Relaxed surfaces of NiCa7Cu8O16 (Amm2)

Miller indices refer to the conventional cell with roughly a = 7.7 Å, b = 15.0 Å, c = 6.5 Å. A slab's termination, or an adsorbate's site, needn't be the most stable one. Unless it was free, the lattice is the bulk crystal's, which may come from another functional.

A (011) slab (28 Ca, 32 Cu, 4 Ni and 64 O atoms), relaxed in r2SCAN with the first 52 atoms held:
128
Lattice="7.7415 0 0 -0.0001 16.2507 0 0 0 26.166" pbc="T T F"
O 0.002 5.391 11.039
O 0.002 13.517 11.039
O 1.943 3.517 11.072
O 5.799 3.516 11.072
O 1.942 11.642 11.072
O 5.799 11.641 11.072
Cu 1.918 5.409 11.336
Cu 5.826 5.407 11.336
Cu 1.918 13.534 11.336
Cu 5.826 13.532 11.336
O 3.87 5.456 11.397
O 3.87 13.581 11.397
Ni 0 3.246 11.703
Ni 0 11.372 11.703
O 1.803 7.243 11.887
O 5.941 7.242 11.886
O 1.803 15.368 11.887
O 5.941 15.368 11.886
Ca 3.871 3.004 12.269
Ca 3.871 11.129 12.269
O 0.003 1.195 12.456
O 0.003 9.32 12.456
Cu 1.919 0.82 12.743
Cu 5.825 0.824 12.741
Cu 1.919 8.945 12.743
Cu 5.825 8.949 12.741
O 3.872 0.639 12.78
O 3.871 8.765 12.78
Ca -0.001 6.514 13.386
Ca -0.001 14.64 13.386
Ca 3.87 6.538 13.557
Ca 3.87 14.663 13.557
O 7.739 4.119 13.707
O 7.739 12.244 13.707
O 2.105 2.3 13.913
O 5.637 2.301 13.913
O 2.105 10.426 13.913
O 5.637 10.427 13.913
Cu 1.917 4.169 14.172
Cu 5.822 4.17 14.176
Cu 1.917 12.295 14.172
Cu 5.822 12.295 14.176
O 3.87 4.268 14.332
O 3.87 12.393 14.332
Ca 0 1.943 14.75
O 1.8 5.966 14.816
O 5.939 5.965 14.816
Ca 0 10.068 14.75
O 1.8 14.091 14.816
O 5.939 14.09 14.816
Ca 3.871 1.752 15.195
Ca 3.871 9.878 15.195
Ca 0 0.855 7.713
Ca 0 8.981 7.713
Ca 3.869 0.827 7.843
Ca 3.869 8.952 7.843
O 2 4.768 8.026
O 5.741 4.768 8.026
O 2 12.893 8.026
O 5.741 12.893 8.026
Cu 1.949 6.622 8.261
Cu 5.792 6.622 8.26
O 7.741 6.822 8.259
Cu 1.949 14.748 8.261
Cu 5.791 14.748 8.26
O 7.741 14.948 8.259
O 3.87 6.826 8.497
O 3.87 14.952 8.497
O 1.893 0.48 8.717
O 5.846 0.481 8.714
O 1.893 8.605 8.717
O 5.846 8.606 8.714
Ca -0.001 4.508 8.894
Ca -0.001 12.633 8.894
Ca 3.87 4.475 9.145
Ca 3.87 12.601 9.145
O 7.74 2.211 9.579
O 7.74 10.336 9.579
O 3.87 2.024 9.756
Cu 1.929 2.104 9.808
Cu 5.809 2.103 9.804
O 3.87 10.149 9.756
Cu 1.928 10.229 9.808
Cu 5.809 10.228 9.804
Ca 0 7.817 10.507
Ca 0 15.943 10.507
Ca 3.872 7.733 10.677
Ca 3.872 15.858 10.677
O 7.74 7.87 15.536
O 7.74 15.995 15.536
Cu 1.928 7.577 15.818
O 3.871 7.585 15.79
Cu 5.811 7.575 15.818
Cu 1.927 15.703 15.818
O 3.871 15.71 15.79
Cu 5.811 15.7 15.818
Ca 0.003 5.223 16.48
Ca 0.003 13.348 16.48
Ca 3.874 5.128 16.627
Ca 3.873 13.254 16.627
O 7.74 2.68 16.949
O 7.74 10.806 16.949
O 1.899 0.878 17.154
O 5.831 0.878 17.156
O 1.899 9.003 17.154
O 5.83 9.003 17.156
Cu 1.902 2.823 17.347
O 3.871 2.756 17.259
Cu 5.843 2.823 17.349
Cu 1.902 10.948 17.347
O 3.871 10.881 17.259
Cu 5.843 10.949 17.349
Ni 7.73 0.562 17.42
Ni 7.729 8.687 17.42
O 1.862 4.66 17.613
O 5.888 4.663 17.616
O 1.862 12.785 17.613
O 5.888 12.788 17.616
Ca 3.867 0.539 18.124
Ca 3.867 8.665 18.124
O 0.008 6.858 18.329
O 0.008 14.983 18.329
Cu 1.899 6.273 18.569
Cu 5.844 6.283 18.564
Cu 1.899 14.398 18.569
Cu 5.844 14.409 18.564
O 3.875 6.54 18.7
O 3.875 14.665 18.7

A (110) slab (28 Ca, 32 Cu, 4 Ni and 64 O atoms), relaxed in r2SCAN:
128
Lattice="6.3912 0 0 0 16.8276 0 0 0 28.7806" pbc="T T F"
O 1.546 4.112 7.575
Ca 2.675 16.493 7.665
O 3.028 12.367 7.788
Ca 3.168 8.318 7.935
Cu 1.276 2.656 8.481
O 4.616 6.745 8.491
Cu 4.198 11.159 8.55
O 1.207 15.131 8.506
O 1.645 6.915 8.575
Cu 1.862 11.113 8.585
O 4.035 15.045 8.591
Cu 5.35 2.024 8.83
Ca 0.018 5.382 8.832
Ca 3.091 5.114 8.987
O 3.845 0.939 9.051
O 0.673 1.009 9.054
Ca 5.872 13.773 9.082
Ni 2.596 13.8 9.171
O 4.633 9.497 9.292
O 1.586 9.531 9.485
O 4.859 3.618 9.894
O 1.282 12.376 9.934
Cu 4.513 16.216 10.029
Cu 4.952 7.718 10.099
Cu 1.303 16.259 10.068
O 1.615 3.625 10.219
Cu 1.579 7.702 10.248
O 4.658 12.083 10.172
Ca 6.31 10.371 10.863
Ca 3.245 2.104 10.985
O 2.425 6.103 10.958
O 5.786 6.208 10.963
O 2.002 14.7 10.962
Ca 3.199 10.288 11.114
O 5.174 14.698 11.061
Ca 0.077 2.115 11.248
O 1.621 0.457 11.749
O 4.81 0.485 11.66
Cu 4.969 4.658 11.688
Cu 1.617 12.997 11.732
Cu 1.663 4.658 11.835
Cu 4.835 12.978 11.822
O 4.742 8.605 11.887
O 1.281 8.477 12.008
O 1.478 11.231 12.498
Ca 0.241 15.493 12.622
Ca 3.444 15.511 12.607
O 4.724 3.003 12.706
Ni 6.193 7.113 12.708
O 4.695 11.269 12.668
O 1.527 3.02 12.837
Ca 3.114 7.144 12.81
O 4.775 5.6 13.42
Cu 4.77 1.222 13.496
O 1.31 5.688 13.479
O 1.73 13.831 13.498
Cu 1.723 1.249 13.559
Cu 1.569 9.61 13.563
Cu 4.958 9.627 13.57
O 4.88 13.79 13.585
O 5.236 16.343 14.154
O 2.183 16.433 14.341
Ca 3.176 3.732 14.409
Ca 6.372 3.882 14.374
O 5.379 8.008 14.443
Ca 0.087 12.226 14.367
Ca 3.282 12.214 14.417
O 2.041 8.098 14.63
Cu 4.919 6.364 15.225
O 1.684 10.651 15.198
Cu 1.763 14.814 15.214
Cu 4.765 14.831 15.22
O 4.506 1.924 15.304
Cu 1.574 6.391 15.287
O 4.926 10.61 15.285
O 1.58 2.012 15.363
O 4.723 4.593 15.946
Ca 6.309 0.469 15.973
Ni 2.997 0.5 16.075
O 1.529 4.609 16.077
O 1.5 13.172 16.116
Ca 0.249 8.93 16.177
Ca 3.436 8.948 16.161
O 4.674 13.21 16.285
O 4.476 15.964 16.775
Cu 4.858 2.955 16.949
O 1.547 15.837 16.896
O 4.816 7.156 17.035
Cu 1.639 11.463 16.962
Cu 1.774 2.955 17.095
O 1.613 7.127 17.124
Cu 4.813 11.444 17.052
Ca 3.272 5.498 17.535
O 1.978 9.743 17.723
Ca 0.004 14.153 17.669
O 2.592 1.405 17.821
O 5.622 1.51 17.826
Ca 0.048 5.508 17.798
O 5.197 9.741 17.822
Ca 3.115 14.07 17.921
Cu 4.774 16.74 18.535
O 4.81 3.987 18.566
O 1.463 12.358 18.612
Cu 4.498 8.182 18.715
Cu 1.757 16.723 18.685
Cu 1.316 8.224 18.755
O 4.477 12.066 18.849
O 1.663 3.995 18.89
O 4.783 14.91 19.299
O 1.439 14.945 19.491
Ni 5.792 10.64 19.613
O 3.868 6.605 19.729
O 0.647 6.672 19.733
Ca 2.676 10.668 19.701
Ca 6.286 2.5 19.797
Ca 3.214 2.233 19.951
Cu 2.154 5.591 19.954
O 4.84 0.699 20.209
O 0.84 9.396 20.193
Cu 1.003 13.282 20.234
Cu 5.058 13.327 20.198
O 1.421 0.87 20.293
Cu 4.472 4.959 20.303
O 4.402 9.31 20.278
Ca 6.363 16.124 20.848
O 6.224 12.074 20.996
Ca 5.87 7.949 21.119
O 4.742 3.503 21.209

A (011) slab (28 Ca, 32 Cu, 4 Ni and 64 O atoms), relaxed in r2SCAN with the first 44 atoms held:
128
Lattice="7.7415 0 0 -0.0001 16.2507 0 0 0 26.8735" pbc="T T F"
O 3.87 6.782 11.34
O 3.87 14.907 11.34
O 1.8 0.354 11.824
O 5.939 0.353 11.824
Ca 0 4.456 11.758
O 1.8 8.479 11.824
O 5.939 8.479 11.824
Ca 0 12.582 11.758
Ca 3.871 4.266 12.203
Ca 3.871 12.391 12.203
O 7.74 2.245 12.577
O 7.74 10.371 12.577
O 3.871 1.942 12.778
Cu 1.915 2.02 12.771
Cu 5.824 2.018 12.769
Cu 1.915 10.145 12.771
O 3.871 10.067 12.778
Cu 5.824 10.144 12.769
Ca 0.001 7.897 13.386
Ca 0 16.023 13.386
Ca 3.871 7.758 13.487
Ca 3.871 15.883 13.487
O 0.002 5.391 13.923
O 0.002 13.517 13.923
O 1.943 3.517 13.956
O 5.799 3.516 13.956
O 1.942 11.642 13.956
O 5.799 11.641 13.956
Cu 1.918 5.409 14.22
Cu 5.826 5.407 14.22
Cu 1.918 13.534 14.22
Cu 5.826 13.532 14.22
O 3.87 5.456 14.281
O 3.87 13.581 14.281
Ni 0 3.246 14.587
Ni 0 11.372 14.587
O 1.803 7.243 14.771
O 5.941 7.242 14.771
O 1.803 15.368 14.771
O 5.941 15.368 14.771
Ca 3.871 3.004 15.153
Ca 3.871 11.129 15.153
O 0.003 1.195 15.34
O 0.003 9.32 15.34
Ca 0.004 2.194 7.735
Ca 0.004 10.319 7.735
O 0.007 8.045 8.226
O 0.007 16.17 8.226
O 1.738 6.111 8.287
O 6.016 6.108 8.292
O 1.738 14.236 8.287
O 6.016 14.234 8.292
Cu 1.96 7.964 8.364
Cu 5.796 7.961 8.367
Cu 1.96 16.089 8.364
Cu 5.796 16.087 8.367
O 3.878 7.844 8.51
O 3.878 15.969 8.51
Ni 0.009 5.972 8.91
Ni 0.009 14.097 8.91
O 1.768 1.666 8.962
O 5.986 1.666 8.966
O 1.767 9.791 8.962
O 5.986 9.791 8.966
Ca 3.876 5.655 9.179
Ca 3.876 13.78 9.179
O 0.01 3.865 9.315
O 0.01 11.99 9.315
Cu 1.968 3.416 9.697
Cu 5.778 3.421 9.695
Cu 1.968 11.541 9.697
Cu 5.778 11.546 9.695
O 3.871 3.316 9.842
O 3.871 11.441 9.842
Ca 3.873 1.06 10.37
Ca 3.873 9.185 10.37
Ca 0.002 0.892 10.463
Ca 0.002 9.017 10.463
O 7.732 6.642 10.798
O 7.732 14.767 10.798
O 2.076 4.823 10.961
O 5.665 4.829 10.961
O 2.076 12.948 10.961
O 5.665 12.954 10.961
Cu 1.951 6.691 11.202
Cu 5.788 6.693 11.212
Cu 1.951 14.816 11.202
Cu 5.788 14.818 11.212
Cu 1.898 0.803 15.624
Cu 5.846 0.807 15.621
Cu 1.898 8.928 15.624
Cu 5.846 8.933 15.621
O 3.872 0.67 15.701
O 3.872 8.796 15.701
Ca 3.873 6.589 16.297
Ca 3.873 14.715 16.297
Ca 0 6.451 16.545
Ca 0 14.576 16.545
O 7.736 4.123 16.587
O 7.736 12.248 16.587
O 2.075 2.287 16.81
O 5.667 2.287 16.812
O 2.075 10.413 16.81
O 5.667 10.413 16.812
Cu 1.915 4.156 17.121
Cu 5.824 4.155 17.127
Cu 1.915 12.281 17.121
Cu 5.824 12.281 17.127
O 3.873 4.064 17.44
O 3.873 12.189 17.44
Ca 0.001 1.958 17.513
Ca 0.001 10.083 17.513
O 2.039 5.942 17.694
O 5.704 5.94 17.699
O 2.039 14.067 17.694
O 5.704 14.065 17.699
Ca 3.87 1.698 17.918
Ca 3.87 9.823 17.918
O -0.001 8.031 18.413
O -0.001 16.156 18.413
Cu 1.85 7.741 18.667
Cu 5.891 7.739 18.668
Cu 1.85 15.866 18.667
Cu 5.891 15.864 18.668
O 3.872 7.784 18.843
O 3.872 15.909 18.843
Ca 3.868 5.596 19.035
Ca 3.868 13.722 19.035

A (100) slab (28 Ca, 32 Cu, 4 Ni and 64 O atoms), relaxed in r2SCAN with the first 64 atoms held:
128
Lattice="6.3912 0 0 0 14.9411 0 0 0 28.7055" pbc="T T F"
Ca 0.239 0 11.383
Ca 3.422 0 11.383
O 4.864 1.911 11.384
O 1.639 1.973 11.384
Ca 3.229 3.715 11.383
Ca 0.033 3.755 11.384
O 4.834 5.497 11.383
O 1.668 5.56 11.383
Ca 0.226 7.471 11.383
Ca 3.435 7.471 11.383
O 1.668 9.381 11.384
O 4.834 9.444 11.384
Ca 0.033 11.186 11.383
Ca 3.229 11.226 11.384
O 1.639 12.968 11.383
O 4.864 13.03 11.383
O 2.027 -0.001 13.149
O 5.223 7.47 13.149
O 5.328 0.001 13.312
Cu 1.53 1.82 13.337
Cu 4.826 1.844 13.337
Cu 1.632 5.629 13.339
Cu 4.73 5.649 13.335
O 2.133 7.471 13.312
Cu 1.631 9.315 13.337
Cu 4.726 9.29 13.337
Cu 1.534 13.12 13.335
Cu 4.827 13.099 13.339
O 1.416 3.724 13.454
O 4.611 3.747 13.451
O 1.416 11.217 13.451
O 4.612 11.195 13.454
Ca 2.938 0 15.254
Ni 6.015 0 15.254
O 1.122 1.59 15.257
O 4.56 1.711 15.253
Ca 6.277 3.667 15.255
Ca 3.081 3.804 15.254
O 1.365 5.76 15.256
O 4.318 5.88 15.252
Ni 2.819 7.471 15.254
Ca 6.133 7.471 15.254
O 4.318 9.061 15.257
O 1.365 9.182 15.253
Ca 3.081 11.137 15.255
Ca 6.277 11.274 15.254
O 4.56 13.23 15.256
O 1.122 13.351 15.252
O 1.416 3.724 17.057
O 4.612 3.746 17.054
O 1.416 11.217 17.054
O 4.611 11.194 17.057
O 5.328 -0.001 17.197
Cu 1.534 1.822 17.174
Cu 4.827 1.842 17.169
Cu 1.631 5.627 17.172
Cu 4.726 5.651 17.171
O 2.133 7.47 17.197
Cu 1.632 9.312 17.169
Cu 4.73 9.292 17.174
Cu 1.53 13.122 17.171
Cu 4.826 13.097 17.172
O 2.027 0.001 17.359
O 5.223 7.471 17.359
Ca 3.057 0.032 7.508
O 4.396 1.96 7.485
O 1.553 5.763 7.468
O 4.517 5.801 7.538
Ca 6.253 7.503 7.508
O 1.2 9.431 7.485
O 4.749 13.233 7.468
O 1.321 13.272 7.538
O 1.068 1.48 7.567
Ca 6.216 3.473 7.621
O 4.264 8.95 7.567
Ca 3.02 10.944 7.621
Ca 3.095 3.929 7.661
Ni 3.092 7.271 7.693
Ca 6.291 11.399 7.661
Ni 6.287 14.742 7.693
O 1.396 3.71 9.278
O 4.592 11.18 9.278
O 5.282 0.016 9.404
Cu 1.545 1.791 9.428
Cu 4.749 1.852 9.398
O 4.637 3.765 9.377
Cu 1.588 5.634 9.404
Cu 4.834 5.651 9.449
O 2.086 7.486 9.404
Cu 1.553 9.322 9.398
Cu 4.74 9.262 9.428
O 1.442 11.236 9.377
Cu 1.638 13.122 9.449
Cu 4.783 13.105 9.404
O 2.112 -0.001 9.594
O 5.307 7.469 9.594
O 1.652 1.928 19.082
O 4.863 1.884 19.069
O 4.846 5.544 19.081
O 1.667 5.584 19.069
O 1.667 9.355 19.069
O 4.847 9.398 19.082
O 1.65 13.015 19.081
O 4.862 13.055 19.069
Ca 0.137 0.001 19.241
Ca 0.043 3.747 19.205
Ca 3.24 3.723 19.203
Ca 3.333 7.472 19.241
Ca 0.045 11.194 19.203
Ca 3.239 11.218 19.205
Ca 3.311 0 19.284
Ca 0.116 7.471 19.284
O 1.78 0.001 21.023
O 4.997 0 21.037
Cu 1.659 1.881 21.043
Cu 4.884 1.871 21.035
Cu 1.69 5.6 21.034
Cu 4.852 5.591 21.042
O 1.801 7.47 21.037
O 4.976 7.471 21.023
Cu 1.688 9.342 21.035
Cu 4.855 9.352 21.043
Cu 1.656 13.062 21.042
Cu 4.886 13.07 21.034
O 1.54 3.744 21.058
O 4.737 3.728 21.054
O 1.542 11.198 21.054
O 4.736 11.214 21.058

A (001) slab (28 Ca, 32 Cu, 4 Ni and 64 O atoms), relaxed in r2SCAN with the first 56 atoms held:
128
Lattice="7.7415 0 0 -0.0001 14.9411 0 0 0 28.1559" pbc="T T F"
O 7.739 1.59 11.942
O 0.003 13.351 11.942
O 1.8 3.724 12.236
O 5.939 3.724 12.236
O 7.74 5.76 12.185
O 0.002 9.181 12.185
O 1.803 11.217 12.236
O 5.941 11.217 12.236
Cu 1.917 1.819 12.35
Cu 5.822 1.822 12.354
Cu 1.919 13.12 12.354
Cu 5.825 13.122 12.35
O 3.87 1.973 12.459
Cu 1.915 5.629 12.452
O 3.871 5.56 12.488
Cu 5.824 5.627 12.451
Cu 1.918 9.315 12.451
Cu 5.826 9.312 12.452
O 3.87 9.381 12.488
O 3.871 12.968 12.459
O 2.105 -0.001 12.847
O 5.637 0.001 12.847
O 1.943 7.471 12.953
O 5.799 7.47 12.953
Ni 0 7.471 13.639
Ca 0 0 13.758
Ca 0.001 3.804 13.901
Ca -0.001 11.137 13.901
Ca 3.871 3.715 14.049
Ca 3.87 11.226 14.049
Ca 3.871 0 14.242
Ca 3.871 7.471 14.255
O 0.003 5.88 15.138
O 7.739 9.061 15.138
O 0.002 1.711 15.38
O 1.803 3.747 15.431
O 5.941 3.746 15.432
O 1.8 11.195 15.432
O 5.939 11.194 15.431
O 7.74 13.23 15.38
Cu 1.919 5.649 15.55
Cu 5.825 5.651 15.546
Cu 1.917 9.29 15.546
Cu 5.822 9.292 15.55
Cu 1.918 1.844 15.646
Cu 5.827 1.842 15.647
Cu 1.915 13.099 15.647
Cu 5.824 13.097 15.646
O 3.871 1.911 15.684
O 3.872 5.497 15.654
O 3.87 9.444 15.654
O 3.871 13.03 15.684
O 2.105 7.47 16.043
O 5.637 7.471 16.043
O 1.943 0.001 16.148
O 5.799 -0.001 16.148
Ca 0 3.667 7.744
Ca 0 11.274 7.744
Ca 3.877 3.643 7.906
Ca 3.864 11.299 7.906
O 1.898 3.684 8.747
O 5.843 11.257 8.747
O 5.85 3.685 8.761
O 1.891 11.256 8.761
O 0.004 1.815 8.985
O 0.002 5.505 9.039
O 7.739 9.436 9.039
O 7.737 13.126 8.985
Cu 1.949 5.651 9.09
Cu 5.796 5.652 9.093
Cu 1.945 9.289 9.093
Cu 5.793 9.29 9.09
Cu 1.932 1.746 9.188
Cu 5.818 1.74 9.194
Cu 1.923 13.202 9.194
Cu 5.809 13.195 9.188
O 3.872 1.928 9.314
O 3.872 5.419 9.255
O 3.869 9.522 9.255
O 3.87 13.013 9.314
O 2.007 7.47 9.574
O 5.735 7.471 9.574
O 1.871 0.004 9.903
O 5.871 14.937 9.903
Ni 0 0 10.454
Ca 0 7.471 10.561
Ca 7.74 3.706 10.765
Ca 3.871 7.471 10.821
Ca 0.001 11.235 10.765
Ca 3.871 0 10.973
Ca 3.87 3.744 10.971
Ca 3.871 11.197 10.971
Ni 0 0 16.787
Ca 0 7.471 16.849
Ca 7.74 3.696 17.224
Ca 0.002 11.245 17.224
Ca 3.871 0 17.368
Ca 3.87 3.775 17.391
Ca 3.871 7.471 17.358
Ca 3.871 11.167 17.391
O 7.737 1.578 18.324
O 0.004 13.364 18.324
O 1.87 3.749 18.489
O 5.869 3.751 18.492
O 1.872 11.191 18.492
O 5.872 11.192 18.489
O 0.002 5.836 18.577
O 7.739 9.105 18.577
Cu 1.928 1.899 18.809
Cu 5.811 1.903 18.815
Cu 1.93 13.038 18.815
Cu 5.814 13.042 18.809
O 3.869 1.819 18.936
O 3.872 13.122 18.936
Cu 1.915 5.563 19.002
Cu 5.828 5.566 19.002
O 3.873 5.759 18.985
O 3.868 9.182 18.985
Cu 1.913 9.375 19.002
Cu 5.826 9.378 19.002
O 2.044 -0.001 19.358
O 5.698 0.001 19.358
Ni 0 7.471 19.692
O 1.858 7.469 19.702
O 5.883 7.472 19.702
Ca 0 0 19.871
Ca 3.871 0 20.377
Ca 3.871 7.471 20.464

A (010) slab (14 Ca, 16 Cu, 2 Ni and 32 O atoms), relaxed in r2SCAN with the first 25 atoms held:
64
Lattice="6.3912 0 0 0 7.7415 0 0 0 30.2234" pbc="T T F"
Ca 6.277 7.741 13.15
O 1.416 1.8 13.208
O 4.611 1.803 13.23
Ca 0.033 3.87 13.238
Ca 3.229 3.871 13.199
O 1.416 5.939 13.207
O 4.612 5.941 13.229
Ca 3.081 0 13.287
O 1.668 3.871 15.043
O 4.834 3.871 14.981
Cu 1.632 1.915 15.112
Cu 4.73 1.919 15.132
Cu 1.631 5.824 15.11
Cu 4.726 5.825 15.134
O 1.365 7.74 15.243
O 4.318 0.003 15.364
Ni 2.819 0 16.954
Ca 6.133 0 16.954
O 2.133 1.942 16.954
O 5.223 2.105 16.953
Ca 0.226 3.871 16.954
Ca 3.435 3.871 16.954
O 5.223 5.637 16.954
O 2.133 5.799 16.953
O 4.318 7.739 18.544
O 0.728 3.867 7.532
Cu 0.901 1.968 7.858
Cu 0.907 5.773 7.857
O 0.821 7.735 8.046
Ca 2.863 0 9.353
O 1.952 2.144 9.443
Ca 3.421 3.867 9.419
O 1.957 5.595 9.445
O 5.143 1.916 9.453
O 5.142 5.827 9.451
Ca 0.11 3.871 9.712
Ni 5.985 7.736 9.652
O 1.17 7.741 11.067
O 4.483 0.001 11.189
Cu 1.569 1.92 11.301
Cu 4.749 1.91 11.307
Cu 1.575 5.819 11.303
Cu 4.746 5.832 11.305
O 4.81 3.871 11.384
O 1.656 3.87 11.476
O 1.361 0.002 18.707
Cu 1.654 1.923 18.835
Cu 4.74 1.91 18.753
O 1.667 3.869 18.839
Cu 1.656 5.821 18.833
Cu 4.744 5.828 18.756
O 4.815 3.869 18.941
O 4.704 1.784 20.608
O 4.704 5.952 20.609
Ca 6.379 -0.001 20.749
O 1.527 1.905 20.741
Ca 0.016 3.871 20.669
Ca 3.196 3.871 20.691
O 1.528 5.837 20.74
Ca 3.14 7.74 20.671
O 4.802 3.869 22.435
Cu 4.783 1.92 22.511
Cu 4.783 5.82 22.511
O 4.816 7.74 22.607
